Relaxed structures from a DFT study of interstitial H in amorphous InGaZnO4 (cooled at 3 K/ps)

They can include metastable forms and reference structures, such as a clean host or a free molecule. Learned potentials proposed many of the starting structures, and made any amorphous part.

A periodic cell (24 Ga, 1 H, 24 In, 96 O and 24 Zn atoms, charge +1), relaxed in r2SCAN:
169
Lattice="12.8569 0 0 0 12.8569 0 0 0 12.8569" pbc="T T T"
O 3.779 12.783 0.129
Ga 2.32 1.073 0.154
In 8.043 3.001 0.289
Zn 2.37 11.097 0.327
O 1.006 12.549 0.278
Zn 10.164 12.789 0.489
O 9.877 8.665 0.552
O 11.128 6.131 0.713
O 6.638 9.37 0.695
O 6.415 4.486 0.847
O 3.804 7.258 0.924
Zn 4.438 9.065 0.941
H 9.156 8.192 1.022
In 5.525 0.719 1.062
Ga 4.621 4.133 1.143
O 7.854 6.936 1.132
O 0.072 8.739 1.148
Zn 0.276 3.493 1.241
O 1.189 5.219 1.261
Zn 7.44 11.072 1.33
Zn 0.015 6.793 1.382
In 11.092 10.11 1.524
O 4.252 2.352 1.586
O 7.255 1.686 1.728
O 1.499 1.911 1.675
O 9.311 4.005 1.743
O 9.259 11.562 1.743
O 11.2 0.718 1.989
O 2.835 10.245 2.05
Ga 6.844 8.144 2.212
O 5.983 11.922 2.238
In 0.294 0.166 2.307
Zn 10.403 2.431 2.319
Ga 10.781 5.293 2.383
In 7.702 5.273 2.491
O 3.856 4.94 2.61
O 11.823 3.713 2.783
Ga 2.029 5.36 2.829
O 5.115 8.912 2.812
In 1.286 9.122 2.811
O 12.846 11.004 2.763
O 12.213 6.329 3.242
In 4.268 6.994 3.195
O 8.113 9.008 3.218
In 4.465 10.993 3.225
In 2.949 2.121 3.295
O 6.339 6.633 3.369
O 2.146 7.164 3.365
Zn 9.591 12.632 3.377
Ga 7.401 2.186 3.462
O 10.807 9.437 3.479
O 3.477 0.006 3.622
O 9.46 6.03 3.563
O 9.18 1.737 3.787
Zn 9.737 7.944 3.819
O 7.025 3.91 3.96
O 1.738 3.959 4.027
O 0.93 0.906 4.301
O 6.386 1.224 4.639
Zn 12.718 3.854 4.633
Ga 7.737 10.03 4.646
In 11.925 10.602 4.741
O 0.526 8.868 4.831
O 8.453 11.727 4.814
O 11.039 12.543 4.766
O 5.927 10.699 4.886
Zn 6.129 5.336 5.044
O 3.792 2.607 5.154
O 4.239 5.98 5.183
In 12.565 6.951 5.167
In 2.43 12.521 5.349
Zn 9.676 2.52 5.429
O 3.217 10.383 5.392
Ga 12.345 0.761 5.455
Zn 3.06 4.392 5.466
Zn 9.474 5.845 5.583
O 11.73 2.51 5.677
O 10.597 7.452 5.735
Ga 5.463 2.313 5.809
O 0.759 11.352 5.854
In 6.697 12.396 5.919
O 8.174 9.045 6.134
O 0.164 5.196 6.157
O 7.54 6.206 6.241
Ga 1.632 9.632 6.151
O 5.265 8.273 6.301
Ga 4.798 10.008 6.269
O 9.495 4.12 6.424
Zn 9.739 12.119 6.432
O 5.872 3.921 6.637
O 11.022 10.628 6.749
Ga 3.996 6.829 6.836
Ga 6.947 7.824 6.938
O 2.493 7.964 6.882
Zn 10.027 8.938 6.936
O 9.566 1.254 7.041
O 2.876 0.329 7.216
O 5.922 1.096 7.166
O 12.369 0.366 7.312
O 3.005 5.019 7.363
O 5.348 11.176 7.542
O 8.058 11.89 7.544
In 7.77 4.503 7.559
In 11.264 2.278 7.808
O 0.63 9.645 7.775
Ga 12.461 11.292 7.962
Zn 1.332 0.965 8.128
Zn 4.557 3.952 8.114
In 1.052 4.895 8.087
O 5.264 6.476 8.159
In 7.891 1.013 8.369
O 0.416 2.749 8.435
Ga 1.648 8.263 8.525
In 4.475 0.38 8.594
O 7.343 8.45 8.642
O 0.541 6.86 8.812
O 10.224 8.405 8.819
O 7.585 2.97 8.902
O 8.803 5.696 8.934
In 6.958 10.671 8.943
O 3.772 2.375 9.015
O 1.036 12.165 9.236
Ga 8.711 7.441 9.374
O 2.85 9.358 9.352
Zn 11.719 7.406 9.517
O 11.526 11.212 9.578
O 6.349 12.787 9.619
O 10.678 3.005 9.742
Ga 2.273 10.999 9.908
O 5.134 4.467 10.036
Ga 5.142 6.328 9.975
O 1.37 4.53 10.236
O 3.733 12.068 10.22
O 8.846 0.567 10.251
Zn 9.767 4.686 10.318
Zn 6.762 3.503 10.539
O 5.691 9.975 10.54
In 0.241 2.649 10.621
In 10.301 10.005 10.64
O 8.323 10.374 10.611
In 3.324 3.486 10.736
O 3.579 6.985 10.736
O 11.311 5.908 10.796
Zn 4.097 8.838 10.753
Ga 10.201 1.608 10.907
O 11.932 0.99 10.966
Ga 7.231 0.441 11.171
O 6.33 7.029 11.164
O 8.94 7.553 11.217
O 11.64 8.486 11.273
In 12.674 11.966 11.26
O 1.28 10.431 11.45
O 2.076 1.981 11.465
Ga 0.132 5.389 11.514
O 8.258 4.406 11.556
In 7.233 8.89 11.639
Ga 4.894 11.466 11.56
O 6.558 2.026 11.843
O 1.147 6.844 12.067
Zn 0.556 8.744 12.066
Ga 10.507 7.243 12.227
O 12.529 3.772 12.277
O 3.854 10.091 12.306
Zn 7.277 5.914 12.412
Ga 2.969 6.379 12.433
O 6.453 12.156 12.399
O 3.591 4.602 12.497
O 11.075 11.212 12.478
O 9.599 1.642 12.635

A periodic cell (24 Ga, 1 H, 24 In, 96 O and 24 Zn atoms, charge +1), relaxed in HSE06:
169
Lattice="12.8569 0 0 0 12.8569 0 0 0 12.8569" pbc="T T T"
O 3.759 12.814 0.142
Ga 2.3 1.088 0.158
In 8.04 2.994 0.29
Zn 2.392 11.131 0.338
O 0.994 12.568 0.287
Zn 10.168 12.792 0.508
O 9.896 8.652 0.564
O 11.126 6.125 0.711
O 6.653 9.367 0.678
O 6.411 4.487 0.839
O 3.813 7.265 0.92
Zn 4.437 9.072 0.937
H 9.159 8.191 1.013
In 5.511 0.722 1.061
Ga 4.622 4.132 1.145
O 7.849 6.937 1.125
O 0.075 8.734 1.162
Zn 0.278 3.505 1.254
O 1.186 5.226 1.276
Zn 7.433 11.074 1.33
Zn 0.004 6.79 1.399
In 11.092 10.11 1.529
O 4.262 2.359 1.611
O 7.233 1.695 1.729
O 1.502 1.911 1.69
O 9.296 4.005 1.741
O 9.255 11.568 1.751
O 11.209 0.734 1.992
O 2.833 10.257 2.064
Ga 6.847 8.148 2.203
O 5.96 11.92 2.217
In 0.287 0.167 2.309
Zn 10.398 2.44 2.341
Ga 10.768 5.295 2.379
In 7.692 5.279 2.476
O 3.862 4.959 2.6
O 12.838 11.008 2.748
O 11.812 3.726 2.791
Ga 2.042 5.366 2.83
O 5.118 8.921 2.802
In 1.289 9.13 2.806
O 12.188 6.338 3.248
In 4.272 7.002 3.177
O 8.103 9.016 3.217
In 4.465 10.999 3.227
In 2.958 2.108 3.296
O 6.334 6.642 3.349
O 2.158 7.175 3.34
Zn 9.583 12.637 3.389
Ga 7.397 2.196 3.461
O 9.446 6.04 3.54
O 10.803 9.457 3.481
O 3.489 0.005 3.65
O 9.173 1.745 3.793
Zn 9.737 7.955 3.809
O 7.01 3.921 3.931
O 1.744 3.964 4.021
O 0.929 0.892 4.3
Zn 12.724 3.849 4.645
Ga 7.736 10.043 4.639
O 6.417 1.235 4.667
In 11.934 10.606 4.73
O 0.53 8.853 4.819
O 8.442 11.735 4.827
O 11.041 12.536 4.771
O 5.929 10.704 4.884
Zn 6.126 5.336 5.036
O 3.807 2.607 5.136
O 4.24 5.995 5.177
In 12.548 6.951 5.159
O 3.23 10.386 5.404
In 2.437 12.521 5.358
Ga 12.352 0.742 5.456
Zn 9.694 2.496 5.452
Zn 3.075 4.39 5.454
Zn 9.451 5.846 5.553
O 11.746 2.491 5.705
O 10.593 7.446 5.721
Ga 5.465 2.311 5.818
O 0.776 11.344 5.794
In 6.692 12.392 5.932
O 8.192 9.054 6.114
Ga 1.636 9.634 6.127
O 0.148 5.21 6.16
O 7.529 6.211 6.244
O 5.277 8.272 6.335
Ga 4.808 10.003 6.267
O 9.454 4.124 6.382
Zn 9.737 12.106 6.436
O 5.877 3.916 6.636
O 11.036 10.625 6.747
Ga 3.994 6.831 6.832
Ga 6.978 7.844 6.91
O 2.508 7.983 6.885
Zn 10.048 8.928 6.934
O 9.584 1.246 7.07
O 2.881 0.326 7.221
O 5.912 1.084 7.168
O 12.386 0.333 7.31
O 2.977 5.005 7.342
In 7.776 4.502 7.548
O 5.376 11.161 7.534
O 8.053 11.901 7.55
In 11.291 2.223 7.831
O 0.64 9.665 7.751
Ga 12.449 11.277 7.985
Zn 1.336 0.943 8.144
Zn 4.56 4 8.123
In 1.046 4.898 8.078
O 5.205 6.419 8.174
In 7.89 1.014 8.371
O 0.413 2.731 8.455
Ga 1.637 8.276 8.505
In 4.473 0.408 8.605
O 7.352 8.443 8.621
O 0.54 6.867 8.79
O 10.224 8.383 8.813
O 7.569 2.966 8.879
O 8.792 5.689 8.934
In 6.962 10.67 8.939
O 3.789 2.392 9.025
O 1.026 12.155 9.257
Ga 8.707 7.434 9.374
O 2.805 9.354 9.387
Zn 11.718 7.389 9.521
O 11.529 11.187 9.601
O 6.342 12.788 9.617
O 10.669 2.982 9.733
Ga 2.264 11.005 9.938
Ga 5.139 6.319 9.99
O 5.129 4.464 10.07
O 8.833 0.573 10.247
O 1.361 4.528 10.218
O 3.74 12.062 10.211
Zn 9.768 4.676 10.31
Zn 6.771 3.5 10.531
O 5.7 9.966 10.528
In 0.241 2.643 10.63
In 10.301 9.985 10.649
O 8.329 10.345 10.593
In 3.316 3.493 10.735
O 11.317 5.9 10.8
O 3.605 6.991 10.77
Zn 4.085 8.849 10.751
Ga 10.197 1.598 10.906
O 11.931 0.983 10.955
O 6.367 7.024 11.132
Ga 7.221 0.454 11.164
O 8.957 7.569 11.213
O 11.642 8.481 11.273
In 12.661 11.962 11.281
O 2.072 1.997 11.469
Ga 0.142 5.385 11.509
O 1.276 10.448 11.482
Ga 4.914 11.456 11.532
O 8.264 4.393 11.56
In 7.233 8.882 11.628
O 6.566 2.031 11.841
O 1.154 6.836 12.064
Zn 0.552 8.743 12.082
Ga 10.514 7.239 12.227
O 12.552 3.77 12.274
O 3.867 10.111 12.304
Zn 7.278 5.906 12.408
Ga 2.97 6.375 12.445
O 6.437 12.171 12.385
O 3.58 4.595 12.503
O 11.072 11.205 12.489
O 9.585 1.631 12.625

A periodic cell (24 Ga, 24 In, 96 O and 24 Zn atoms), relaxed in r2SCAN:
168
Lattice="12.8569 0 0 0 12.8569 0 0 0 12.8569" pbc="T T T"
O 3.867 12.663 0.089
Ga 2.555 1.182 0.247
In 8.071 2.969 0.242
Ga 9.632 7.379 0.171
O 9.775 9.174 0.253
O 1.152 12.689 0.346
Zn 2.411 11.141 0.351
Zn 10.23 0.006 0.554
O 6.462 4.477 0.738
O 6.652 9.284 0.699
O 10.953 6.325 0.916
Zn 12.822 6.843 0.876
O 3.83 7.145 0.872
Ga 4.676 4.062 0.988
O 8.018 6.857 1.027
Zn 4.354 9.008 0.982
In 5.569 0.574 1.122
O 0.085 8.759 1.087
O 4.176 2.223 1.197
Zn 0.35 3.577 1.19
Zn 7.54 10.948 1.343
O 1.115 5.357 1.359
In 11.119 10.166 1.498
O 7.199 1.726 1.72
O 1.544 2.071 1.687
O 9.344 3.972 1.725
O 9.286 11.628 1.773
O 11.284 0.778 2.031
O 2.814 10.21 2.035
Ga 6.797 8.124 2.204
In 0.396 0.236 2.321
Zn 10.456 2.456 2.34
O 6.049 11.778 2.255
In 7.76 5.211 2.427
Ga 10.865 5.319 2.506
O 3.954 4.564 2.59
O 12.823 11.036 2.724
O 11.866 3.754 2.817
O 5.049 8.798 2.81
In 1.217 9.148 2.803
In 4.169 6.728 3.007
In 3.046 2.585 3.107
Ga 1.255 5.699 3.12
O 6.305 6.535 3.14
O 8.065 8.954 3.249
In 4.437 10.942 3.223
O 3.513 0.059 3.412
O 2.161 7.283 3.374
O 10.843 9.382 3.419
Zn 9.591 12.644 3.403
Ga 7.431 2.194 3.456
O 12.346 6.268 3.519
O 9.483 6.041 3.564
O 9.197 1.739 3.792
Zn 9.707 7.968 3.837
O 7.066 3.921 3.938
O 1.662 4.166 4.102
O 0.904 1.053 4.285
O 6.363 1.225 4.579
Ga 7.683 9.993 4.675
In 11.889 10.592 4.713
Zn 12.715 3.751 4.774
O 8.446 11.682 4.802
O 11.011 12.522 4.795
O 0.48 8.903 4.893
O 5.913 10.7 4.881
Zn 6.124 5.334 4.976
O 3.726 2.591 5.098
O 4.251 5.984 5.104
In 2.526 12.754 5.184
O 3.253 10.503 5.326
Ga 12.422 0.612 5.486
Zn 9.724 2.472 5.462
Zn 3.06 4.43 5.466
In 12.503 7.035 5.475
Zn 9.429 5.861 5.579
O 0.796 11.521 5.553
O 10.504 7.499 5.749
Ga 5.419 2.293 5.755
O 11.758 2.395 5.751
In 6.706 12.395 5.881
Ga 1.64 9.852 6.055
O 7.492 6.208 6.195
O 5.263 8.295 6.241
O 8.096 9.042 6.187
O 0.053 5.174 6.266
Ga 4.773 10.024 6.261
O 9.455 4.123 6.351
Zn 9.733 12.091 6.425
O 5.83 3.913 6.553
Ga 3.978 6.891 6.743
O 2.542 8.11 6.798
O 11.022 10.601 6.77
O 9.579 1.209 7.04
Ga 6.873 7.777 7.007
Zn 9.919 8.97 7.001
O 5.895 1.07 7.094
O 2.867 0.269 7.166
O 3.001 5.08 7.329
O 12.372 0.26 7.366
In 7.744 4.483 7.497
O 8.053 11.868 7.513
O 5.349 11.155 7.554
O 0.726 9.869 7.71
In 11.314 2.165 7.86
Zn 4.546 3.951 8.044
Zn 1.364 0.92 8.135
In 1.034 4.934 8.114
O 5.273 6.543 8.08
Ga 12.336 11.275 8.109
In 7.922 0.976 8.367
Ga 1.665 8.387 8.419
In 4.501 0.32 8.538
O 0.453 2.689 8.482
O 0.559 6.983 8.599
O 7.317 8.415 8.693
O 7.499 2.923 8.783
O 10.188 8.312 8.784
O 3.817 2.344 8.93
In 7.002 10.647 8.939
O 8.656 5.666 8.955
Ga 8.721 7.415 9.421
O 2.826 9.398 9.379
O 1.039 12.237 9.352
Zn 11.726 7.405 9.507
O 10.535 2.912 9.65
O 6.382 12.778 9.579
O 11.495 11.172 9.729
O 5.194 4.479 9.94
Ga 5.141 6.342 9.898
Ga 2.296 11.05 9.94
O 1.542 4.519 10.159
Zn 9.838 4.693 10.214
O 11.593 5.571 10.175
O 3.782 12.077 10.21
O 8.863 0.519 10.256
Zn 6.838 3.493 10.462
O 5.694 9.992 10.524
O 8.383 10.3 10.572
In 0.373 2.631 10.656
In 3.433 3.435 10.663
O 3.56 6.977 10.651
Zn 4.105 8.832 10.732
Ga 10.208 1.585 10.893
O 11.969 1.059 10.976
In 10.355 9.936 11.006
O 11.789 8.447 11.128
Ga 7.238 0.411 11.152
Ga 0.198 5.4 11.247
O 6.231 7.044 11.182
O 8.862 7.421 11.295
In 12.747 12.056 11.301
O 2.199 1.982 11.494
O 8.338 4.361 11.495
O 1.356 10.528 11.521
In 7.21 8.905 11.603
Ga 4.89 11.453 11.599
O 6.611 2.03 11.768
O 1.155 6.82 11.995
Zn 0.559 8.832 11.965
O 12.629 3.875 12.223
Zn 7.253 5.839 12.251
Ga 2.986 6.346 12.34
O 3.883 10.018 12.311
O 3.615 4.59 12.405
O 6.507 12.12 12.394
O 9.643 1.658 12.63
O 11.215 11.381 12.557

A periodic cell (24 Ga, 24 In, 96 O and 24 Zn atoms), relaxed in HSE06:
168
Lattice="12.8569 0 0 0 12.8569 0 0 0 12.8569" pbc="T T T"
O 3.871 12.687 0.096
In 8.072 2.968 0.237
Ga 9.632 7.383 0.165
Ga 2.556 1.193 0.266
O 9.816 9.169 0.255
Zn 2.42 11.165 0.363
O 1.159 12.709 0.373
Zn 10.248 0.018 0.567
O 6.465 4.48 0.731
O 6.684 9.284 0.684
O 10.949 6.323 0.907
Zn 12.817 6.84 0.871
O 3.826 7.147 0.87
Ga 4.684 4.069 0.978
O 8.024 6.86 1.015
Zn 4.322 9.01 0.98
In 5.569 0.575 1.131
O 0.091 8.755 1.097
O 4.186 2.234 1.226
Zn 0.347 3.579 1.193
Zn 7.547 10.953 1.345
O 1.106 5.356 1.364
In 11.129 10.174 1.504
O 7.189 1.737 1.716
O 1.558 2.082 1.712
O 9.327 3.971 1.721
O 9.298 11.635 1.777
O 11.305 0.8 2.027
O 2.818 10.2 2.035
Ga 6.798 8.136 2.19
O 6.046 11.774 2.241
In 0.395 0.236 2.327
Zn 10.451 2.464 2.36
In 7.751 5.221 2.409
Ga 10.852 5.322 2.491
O 3.947 4.597 2.565
O 12.831 11.033 2.723
O 11.852 3.768 2.823
O 5.054 8.809 2.795
In 1.222 9.153 2.8
In 4.174 6.744 2.999
In 3.045 2.662 3.093
Ga 1.256 5.713 3.114
O 6.301 6.548 3.111
In 4.451 10.93 3.223
O 8.051 8.965 3.252
Ga 7.435 2.21 3.447
O 2.168 7.29 3.352
O 10.844 9.402 3.419
Zn 9.576 12.642 3.417
O 9.475 6.054 3.537
O 12.345 6.263 3.512
O 3.54 12.837 3.472
O 9.195 1.746 3.797
Zn 9.7 7.987 3.823
O 7.053 3.936 3.907
O 1.657 4.189 4.107
O 0.898 0.998 4.293
O 6.399 1.241 4.593
Ga 7.671 9.997 4.68
In 11.901 10.591 4.71
Zn 12.704 3.779 4.787
O 8.431 11.684 4.813
O 11.011 12.51 4.794
O 0.479 8.877 4.883
O 5.908 10.705 4.895
O 3.754 2.626 5.049
Zn 6.12 5.33 4.975
O 4.254 6.004 5.102
In 2.505 12.691 5.195
In 12.477 7.03 5.446
O 3.241 10.466 5.365
Ga 12.403 0.618 5.484
Zn 9.729 2.457 5.485
Zn 3.071 4.443 5.461
Zn 9.394 5.864 5.546
O 0.795 11.469 5.571
Ga 5.419 2.291 5.746
O 10.495 7.489 5.723
O 11.767 2.399 5.77
In 6.699 12.401 5.881
Ga 1.631 9.803 6.068
O 7.475 6.211 6.202
O 8.098 9.037 6.175
O 9.415 4.128 6.312
O 0.054 5.204 6.28
O 5.26 8.303 6.271
Ga 4.772 10.029 6.278
Zn 9.726 12.076 6.428
O 5.833 3.904 6.551
Ga 3.982 6.893 6.749
O 2.53 8.085 6.825
O 11.019 10.591 6.761
Ga 6.879 7.788 7.001
Zn 9.925 8.951 6.99
O 5.874 1.059 7.078
O 9.595 1.2 7.058
O 2.875 0.291 7.151
O 2.996 5.061 7.324
O 12.378 0.241 7.355
In 7.747 4.481 7.491
O 8.038 11.879 7.513
O 5.354 11.15 7.568
O 0.701 9.829 7.715
In 11.334 2.127 7.88
Zn 4.554 3.951 8.05
Zn 1.362 0.895 8.131
In 1.048 4.944 8.113
O 5.248 6.532 8.092
Ga 12.329 11.248 8.101
In 7.929 0.975 8.369
Ga 1.659 8.375 8.441
In 4.501 0.326 8.534
O 0.45 2.668 8.502
O 0.589 6.958 8.672
O 7.321 8.419 8.682
O 7.485 2.914 8.757
O 10.186 8.258 8.752
O 3.838 2.341 8.95
In 7.001 10.656 8.944
O 8.636 5.657 8.958
Ga 8.714 7.409 9.417
O 2.801 9.402 9.4
O 1.038 12.219 9.352
Zn 11.721 7.394 9.52
O 10.521 2.892 9.633
O 6.382 12.789 9.571
O 11.483 11.178 9.721
Ga 5.137 6.336 9.905
O 5.188 4.479 9.952
Ga 2.298 11.056 9.966
O 1.544 4.501 10.146
Zn 9.838 4.681 10.204
O 11.582 5.571 10.21
O 3.79 12.078 10.204
O 8.854 0.525 10.254
Zn 6.848 3.492 10.445
O 5.705 10 10.526
O 8.391 10.278 10.56
In 0.393 2.612 10.664
In 3.433 3.435 10.663
O 3.578 6.99 10.675
Zn 4.108 8.85 10.727
Ga 10.208 1.579 10.89
O 11.972 1.056 10.967
In 10.356 9.95 11.019
Ga 7.227 0.43 11.143
O 11.804 8.493 11.097
Ga 0.21 5.385 11.236
O 6.254 7.043 11.159
O 8.871 7.438 11.289
In 12.732 12.049 11.284
O 2.211 1.994 11.513
O 8.337 4.355 11.494
O 1.351 10.553 11.541
In 7.209 8.901 11.59
Ga 4.895 11.463 11.597
O 6.62 2.045 11.761
O 1.152 6.805 11.997
Zn 0.552 8.842 11.98
O 12.655 3.859 12.213
Zn 7.264 5.84 12.243
Ga 2.983 6.344 12.343
O 3.89 10.038 12.307
O 3.619 4.59 12.398
O 6.495 12.145 12.383
O 9.636 1.654 12.619
O 11.223 11.386 12.559

A periodic cell (24 Ga, 1 H, 24 In, 96 O and 24 Zn atoms, charge +1), relaxed in r2SCAN:
169
Lattice="12.8569 0 0 0 12.8569 0 0 0 12.8569" pbc="T T T"
O 3.872 12.674 0.048
Ga 9.609 7.323 0.187
Ga 2.567 1.207 0.252
In 8.084 2.959 0.255
O 9.939 9.095 0.269
Zn 2.46 11.159 0.368
O 1.159 12.707 0.373
Zn 10.215 12.851 0.542
O 6.699 9.273 0.69
O 6.437 4.447 0.769
O 10.962 6.293 0.909
Zn 12.826 6.835 0.92
O 3.862 7.127 0.88
In 5.599 0.588 1.043
Ga 4.643 4.052 1.008
O 8.006 6.825 1.014
Zn 4.364 8.998 0.985
O 0.115 8.757 1.083
O 4.17 2.205 1.191
Zn 0.364 3.57 1.192
O 1.142 5.35 1.347
Zn 7.523 10.96 1.333
In 11.163 10.181 1.524
O 7.213 1.713 1.72
O 1.552 2.067 1.709
O 9.347 3.956 1.735
O 9.291 11.606 1.752
O 11.287 0.764 2.007
O 2.834 10.215 2.041
Ga 6.802 8.123 2.208
O 6.034 11.806 2.226
In 0.4 0.25 2.348
Zn 10.463 2.44 2.355
In 7.766 5.191 2.453
Ga 10.875 5.299 2.505
O 3.947 4.544 2.618
O 12.854 11.037 2.734
O 11.876 3.736 2.811
O 5.067 8.799 2.802
In 1.251 9.134 2.81
In 4.194 6.719 3.018
In 3.062 2.528 3.142
Ga 1.294 5.674 3.112
O 6.325 6.531 3.15
O 8.083 8.946 3.239
In 4.444 10.969 3.217
O 2.184 7.267 3.371
O 10.853 9.391 3.43
Zn 9.575 12.629 3.388
O 3.477 0.068 3.462
Ga 7.42 2.173 3.458
O 12.372 6.253 3.49
O 9.497 6.028 3.567
O 9.191 1.726 3.791
Zn 9.723 7.963 3.831
O 7.079 3.902 3.966
O 1.672 4.145 4.107
O 0.89 1.022 4.319
O 6.358 1.212 4.591
Ga 7.684 9.989 4.656
In 11.911 10.594 4.717
Zn 12.715 3.771 4.758
O 8.43 11.685 4.787
O 11.008 12.522 4.77
O 0.494 8.883 4.877
O 5.906 10.69 4.858
Zn 6.138 5.327 5
O 3.741 2.591 5.128
O 4.269 5.985 5.115
In 2.487 12.701 5.235
O 3.236 10.48 5.336
Zn 9.676 2.5 5.449
In 12.507 7.021 5.448
Ga 12.36 0.67 5.48
Zn 3.078 4.43 5.454
Zn 9.44 5.855 5.591
O 11.719 2.437 5.726
O 10.512 7.495 5.732
O 0.781 11.469 5.658
Ga 5.436 2.299 5.766
In 6.688 12.379 5.885
Ga 1.64 9.783 6.084
O 7.509 6.21 6.211
O 8.089 9.05 6.176
Ga 4.772 10.019 6.246
O 0.051 5.166 6.254
O 5.254 8.29 6.26
O 9.48 4.126 6.405
Zn 9.72 12.107 6.386
O 5.857 3.909 6.577
O 11.008 10.613 6.741
Ga 3.979 6.882 6.76
O 2.523 8.087 6.831
O 9.569 1.231 7.034
Ga 6.878 7.786 7.001
Zn 9.919 8.972 6.971
O 5.898 1.074 7.109
O 2.82 0.235 7.223
O 12.331 0.299 7.349
O 3.02 5.073 7.327
In 7.75 4.496 7.532
O 5.36 11.171 7.521
O 8.066 11.875 7.508
O 0.652 9.786 7.72
In 11.269 2.262 7.833
Ga 12.364 11.291 8.006
Zn 1.294 0.892 8.14
Zn 4.561 3.955 8.057
In 1.062 4.901 8.085
O 5.281 6.523 8.089
In 7.891 0.99 8.337
In 4.489 0.33 8.543
O 0.434 2.691 8.464
Ga 1.616 8.337 8.453
O 0.547 6.907 8.612
O 10.167 8.298 8.742
O 7.309 8.435 8.69
O 7.546 2.929 8.823
O 3.82 2.352 8.938
In 7.003 10.649 8.915
O 8.634 5.667 9.006
O 0.896 12.113 9.332
Ga 8.707 7.422 9.411
O 2.77 9.361 9.407
H 10.441 11.928 9.446
Zn 11.719 7.433 9.468
O 11.187 11.314 9.551
O 6.388 12.769 9.579
O 10.598 2.982 9.693
Ga 5.159 6.33 9.906
Ga 2.253 11.024 9.931
O 5.195 4.467 9.971
O 8.933 0.485 10.193
O 1.502 4.518 10.161
O 3.739 12.059 10.176
Zn 9.821 4.736 10.29
O 11.498 5.727 10.375
Zn 6.831 3.474 10.489
O 5.678 9.991 10.484
In 0.342 2.643 10.644
O 8.384 10.365 10.594
In 3.404 3.439 10.663
O 3.595 6.965 10.687
Zn 4.09 8.829 10.729
O 12.053 8.817 10.771
O 11.967 1.021 10.905
Ga 10.217 1.615 10.876
Ga 7.303 0.361 11.129
O 6.319 7.027 11.138
In 10.316 9.839 11.071
Ga 0.183 5.41 11.275
O 8.971 7.594 11.266
In 12.81 12.101 11.433
O 2.17 1.967 11.484
O 8.311 4.379 11.537
In 7.191 8.925 11.573
O 1.396 10.58 11.57
Ga 4.882 11.454 11.561
O 6.666 1.974 11.77
O 1.153 6.835 12.007
Zn 0.607 8.835 11.993
O 12.623 3.863 12.231
Zn 7.149 5.797 12.312
O 3.915 10.01 12.312
O 3.591 4.574 12.417
Ga 2.977 6.338 12.364
O 6.519 12.09 12.363
O 11.206 11.371 12.515
O 9.638 1.636 12.6
